Relaxed structures: R-3m KSmS2(10-14) on C2/m Ga2O3(100)

2 cells of KSmS2(10-14) on 4 of Ga2O3(100), with [1-210] along [021]; the film is strained by +3.0% and −4.2% in the plane and +0.5% along its normal. The learned potential PET-MAD placed the film on the substrate, for up to three pairs of terminations. DFT then relaxed up to 6 Å on each side of the interface, with the rest of the substrate held and the rest of the film rigid, and the same atoms of each slab alone.

The interface (64 Ga, 14 K, 96 O, 28 S and 14 Sm atoms), relaxed in r2SCAN+rVV10:
216
Lattice="6.0793 5.807 0 -6.0793 5.807 0 0 0 56" pbc="T T F"
O -4.56 4.522 6.723
O -1.52 4.522 6.723
O 1.52 4.522 6.723
O 4.559 4.522 6.723
O -4.562 7.026 6.705
O -1.522 7.026 6.705
O 1.518 7.026 6.705
O 4.557 7.026 6.705
Ga -3.042 5.777 6.982
Ga -0.002 5.777 6.982
Ga 3.038 5.777 6.982
Ga -0.002 11.584 6.982
Ga -1.52 2.866 7.582
Ga 1.519 2.866 7.582
Ga -1.52 8.673 7.582
Ga 1.519 8.673 7.582
O 0 2.854 8.644
O -3.04 8.661 8.644
O 0 8.661 8.644
O 3.039 8.661 8.644
O -3.04 5.8 8.872
O 0 5.8 8.872
O 3.04 5.8 8.872
O 0 11.607 8.872
Ga -4.559 5.769 9.887
Ga -1.52 5.769 9.887
Ga 1.52 5.769 9.887
Ga 4.559 5.769 9.887
Ga -3.042 2.958 10.593
Ga -0.002 2.958 10.593
Ga 3.038 2.958 10.593
Ga -0.002 8.765 10.593
O -1.522 4.153 10.728
O 1.518 4.153 10.728
O -1.522 9.96 10.728
O 1.518 9.96 10.728
O -1.521 1.573 10.797
O 1.519 1.573 10.797
O -1.521 7.38 10.797
O 1.519 7.38 10.797
O 0 2.749 12.616
O -3.04 8.556 12.616
O 0 8.556 12.616
O 3.04 8.556 12.616
O 0 0.141 12.704
O -3.04 5.948 12.704
O 0 5.948 12.704
O 3.04 5.948 12.704
Ga -4.559 7.16 12.784
Ga -1.52 7.16 12.784
Ga 1.52 7.16 12.784
Ga 4.559 7.16 12.784
Ga -3.04 4.341 13.592
Ga 0 4.341 13.592
Ga 3.04 4.341 13.592
Ga 0 10.148 13.592
O -1.52 4.299 14.631
O 1.52 4.299 14.631
O -1.52 10.106 14.631
O 1.52 10.106 14.631
O -1.52 1.485 14.715
O 1.52 1.485 14.715
O -1.52 7.292 14.715
O 1.52 7.292 14.715
Ga 0 1.442 15.754
Ga -3.04 7.249 15.754
Ga 0 7.249 15.754
Ga 3.04 7.249 15.754
Ga -4.559 4.431 16.561
Ga -1.52 4.431 16.561
Ga 1.52 4.431 16.561
Ga 4.559 4.431 16.561
O -3.04 5.643 16.641
O 0 5.643 16.641
O 3.04 5.643 16.641
O 0 11.45 16.641
O -3.04 3.035 16.729
O 0 3.035 16.729
O 3.04 3.035 16.729
O 0 8.842 16.729
O -1.52 1.599 18.646
O 1.52 1.599 18.646
O -1.52 4.206 18.558
O 1.52 4.206 18.558
O -1.52 7.405 18.646
O 1.52 7.405 18.646
O -1.52 10.013 18.558
O 1.52 10.013 18.558
Ga 0 2.811 18.726
Ga -3.04 8.618 18.726
Ga 0 8.618 18.726
Ga 3.04 8.618 18.726
Ga -4.559 5.799 19.533
Ga -1.52 5.799 19.533
Ga 1.52 5.799 19.533
Ga 4.559 5.799 19.533
O -3.04 5.756 20.572
O 0 5.756 20.572
O 3.04 5.756 20.572
O 0 11.563 20.572
O -3.04 2.943 20.656
O 0 2.943 20.656
O 3.04 2.943 20.656
O 0 8.749 20.656
Ga -1.52 2.9 21.695
Ga 1.52 2.9 21.695
Ga -1.52 8.707 21.695
Ga 1.52 8.707 21.695
Ga 0 0.081 22.503
Ga -3.04 5.888 22.503
Ga 0 5.888 22.503
Ga 3.04 5.888 22.503
O -4.559 7.1 22.583
O -1.52 7.1 22.583
O 1.52 7.1 22.583
O 4.559 7.1 22.583
O -4.559 4.492 22.671
O -1.52 4.492 22.671
O 1.52 4.492 22.671
O 4.559 4.492 22.671
O 3.049 3.081 24.537
O 0.003 5.649 24.483
O -3.036 5.657 24.482
O 3.054 5.671 24.498
O -0.008 11.476 24.506
O -3.019 3.058 24.564
O -0.005 3.062 24.591
O -0.005 8.898 24.559
Ga -1.517 4.266 24.676
Ga 1.525 4.264 24.676
Ga -1.525 10.1 24.684
Ga 1.534 10.071 24.666
Ga -3.03 7.277 25.382
Ga -0.003 7.27 25.37
Ga -0.039 1.454 25.472
Ga 3.102 7.269 25.46
O -1.513 7.237 26.406
O 1.521 7.233 26.376
O -4.543 7.255 26.403
O -4.529 4.352 26.595
O -1.521 4.382 26.619
O 1.545 4.356 26.615
O 4.535 4.383 26.642
O 4.566 7.222 26.562
Ga 0.015 4.353 27.638
Ga 0.02 10.17 27.617
Ga -3.033 4.345 27.688
Ga 3.026 4.359 27.727
Ga 1.506 7.296 28.229
Ga 1.537 1.48 28.267
Ga -1.503 7.217 28.308
O 0.109 0.178 28.498
O 0.019 6.006 28.495
O -3 8.482 28.529
O -0.006 8.54 28.545
O 3.028 8.497 28.524
O 0.022 2.772 28.629
O -3.027 5.981 28.595
Ga 4.584 7.2 28.616
O 2.933 5.974 28.667
S 4.877 6.824 31.044
K -0.847 9.527 31.148
Sm -0.831 3.724 31.414
S 1.889 3.826 31.38
K -3.882 6.547 31.363
Sm 2.132 6.501 31.489
S -0.718 6.505 31.55
S 2.335 9.33 31.598
S -0.899 3.67 34.143
S 2.151 6.561 34.195
K 5.402 6.44 34.315
Sm 2.324 9.357 34.339
K 2.348 3.534 34.406
Sm -0.727 6.47 34.364
S -3.539 6.316 34.541
S -0.504 9.225 34.529
S -0.723 6.417 37.17
S 2.317 9.32 37.17
K -0.49 3.398 37.35
Sm -3.527 6.303 37.35
K 2.549 6.302 37.35
Sm -0.488 9.207 37.35
S -0.256 0.38 37.529
S 2.784 3.283 37.529
S -3.603 6.264 40.17
S -0.563 9.168 40.17
Sm -0.328 0.344 40.35
K -3.37 3.246 40.35
Sm 2.712 3.247 40.35
K -0.331 6.149 40.35
S -0.096 3.131 40.529
S 2.943 6.034 40.529
S 2.636 3.208 43.171
S 5.676 6.112 43.171
Sm -0.168 3.095 43.35
K -3.211 5.997 43.35
Sm 2.872 5.998 43.35
K -0.171 8.9 43.35
S -2.976 2.978 43.53
S 0.064 5.881 43.53
S -0.159 3.085 46.092
S 2.88 5.989 46.092
K 0.039 0.041 46.299
Sm -2.951 2.909 46.287
K 3.079 2.944 46.299
Sm 0.089 5.812 46.287
S -2.751 5.679 46.388
S 0.288 8.582 46.388
S -3.024 2.956 49.018
Sm -2.838 5.737 49.013
S 0.015 5.859 49.018
Sm 0.202 8.64 49.013
K 0.258 2.765 49.373
S -5.532 5.475 49.401
K 3.298 5.669 49.373
S -2.492 8.378 49.401

The strained slab of R-3m KSmS2(10-14) alone (14 K, 28 S and 14 Sm atoms), relaxed in r2SCAN+rVV10:
56
Lattice="6.0793 5.807 0 -6.0793 5.807 0 0 0 32" pbc="T T F"
S 2.046 3.685 6.859
K -3.789 6.431 6.858
S 5.086 6.589 6.858
K -0.75 9.334 6.862
Sm -0.688 3.469 7.218
S -0.526 6.276 7.203
Sm 2.352 6.373 7.218
S 2.514 9.18 7.203
S -0.775 3.531 9.899
S 2.265 6.434 9.899
K 2.482 3.393 10.013
Sm -0.606 6.334 9.995
K 5.526 6.297 10.012
Sm 2.434 9.237 9.995
S -3.419 6.183 10.181
S -0.38 9.087 10.182
S -0.591 6.273 12.823
S 2.448 9.177 12.823
K -0.359 3.255 13.003
Sm -3.396 6.16 13.003
K 2.681 6.158 13.003
Sm -0.356 9.063 13.003
S -0.124 0.236 13.182
S 2.915 3.14 13.182
S -3.471 6.121 15.824
S -0.432 9.024 15.824
Sm -0.196 0.2 16.003
K -3.239 3.102 16.003
Sm 2.843 3.103 16.003
K -0.199 6.005 16.003
S 0.035 2.987 16.182
S 3.075 5.891 16.182
S 2.768 3.065 18.824
S 5.807 5.968 18.824
Sm -0.037 2.951 19.004
K -3.079 5.853 19.004
Sm 3.003 5.854 19.004
K -0.04 8.757 19.004
S -2.845 2.834 19.183
S 0.195 5.738 19.183
S -0.028 2.942 21.745
S 3.012 5.845 21.745
Sm -2.82 2.765 21.94
Sm 0.22 5.669 21.94
S -2.62 5.535 22.041
K -5.909 5.704 21.952
S 0.42 8.439 22.041
K -2.869 8.607 21.952
S -2.893 2.812 24.671
Sm -2.707 5.593 24.666
S 0.147 5.716 24.671
Sm 0.333 8.497 24.666
K 0.39 2.622 25.027
K 3.43 5.525 25.027
S -5.4 5.331 25.054
S -2.361 8.235 25.054
